Relaxed structures: Pnma PdSi(111) on Fm-3m ScN(100)

2 cells of PdSi(111) on 9 of ScN(100), with [01-1] along [01-3]; the film is strained by +3.1% and −0.8% in the plane and −1.0% along its normal. The learned potential PET-MAD placed the film on the substrate, for up to three pairs of terminations. DFT then relaxed up to 6 Å on each side of the interface, with the rest of the substrate held and the rest of the film rigid, and the same atoms of each slab alone.

The strained slab of Pnma PdSi(111) alone (40 Pd and 40 Si atoms), relaxed in r2SCAN+rVV10:
80
Lattice="3.1844 6.3688 0 -12.7375 3.1844 0 0 0 25.6" pbc="T T F"
Pd 0.994 2.064 7.006
Pd -5.375 3.657 7.006
Pd -3.843 6.169 7.281
Pd -10.211 7.761 7.28
Si -1.759 5.033 7.653
Si -8.127 6.626 7.653
Si -0.406 0.437 7.903
Si -6.775 2.029 7.903
Si -3.971 2.171 8.071
Si -10.34 3.763 8.071
Pd 0.335 6.406 8.053
Pd -6.034 7.998 8.053
Pd -1.554 2.585 8.3
Si 0.504 3.945 8.327
Pd -7.923 4.177 8.3
Si -5.865 5.537 8.327
Pd -3.512 4.33 9.345
Pd -9.881 5.923 9.345
Pd -2.069 6.872 9.522
Pd -8.437 8.464 9.523
Si 0.127 5.751 10.31
Si -6.241 7.343 10.31
Pd -0.975 0.699 10.486
Pd -7.344 2.292 10.486
Si -4.807 2.646 10.618
Si -11.175 4.238 10.618
Si -2.072 2.91 10.672
Si -8.44 4.502 10.672
Pd 0.427 3.261 10.781
Pd -5.942 4.854 10.781
Si -3.874 6.183 11
Si -10.243 7.775 11
Pd -1.621 5.078 11.834
Pd -7.99 6.671 11.834
Pd -3.362 1.22 12.085
Pd -9.731 2.813 12.085
Si 2.116 6.528 12.877
Si -4.253 8.12 12.877
Pd -5.399 3.08 13.084
Pd -11.768 4.673 13.084
Si -2.839 3.384 13.228
Si -0.166 3.714 13.249
Si -9.208 4.976 13.228
Si -6.535 5.306 13.249
Pd -3.974 5.61 13.399
Pd -10.343 7.202 13.399
Si -1.937 6.939 13.605
Si -8.305 8.531 13.605
Pd 0.321 5.849 14.398
Pd -6.048 7.442 14.398
Pd -1.421 1.993 14.626
Pd -7.789 3.585 14.626
Si -5.553 2.479 15.476
Si -11.922 4.072 15.476
Pd -3.517 3.82 15.566
Pd -9.885 5.412 15.566
Si -0.945 4.13 15.807
Si -7.314 5.722 15.807
Si 1.717 4.399 15.911
Si -4.652 5.992 15.911
Pd -2.108 6.331 15.935
Pd -8.476 7.923 15.935
Si -3.233 1.35 16.145
Si -9.602 2.943 16.145
Pd 2.169 6.614 16.856
Pd -4.199 8.207 16.856
Pd 0.495 2.681 17.306
Pd -5.874 4.273 17.306
Si -3.783 3.144 18.03
Si -10.151 4.737 18.03
Pd -1.646 4.414 18.116
Pd -8.015 6.006 18.116
Si 1.028 4.892 18.389
Si -5.341 6.484 18.389
Si -2.855 6.494 18.401
Pd -0.354 6.975 18.362
Si -9.224 8.086 18.401
Pd -6.723 8.567 18.362
Si -1.566 2.03 18.576
Si -7.935 3.623 18.576
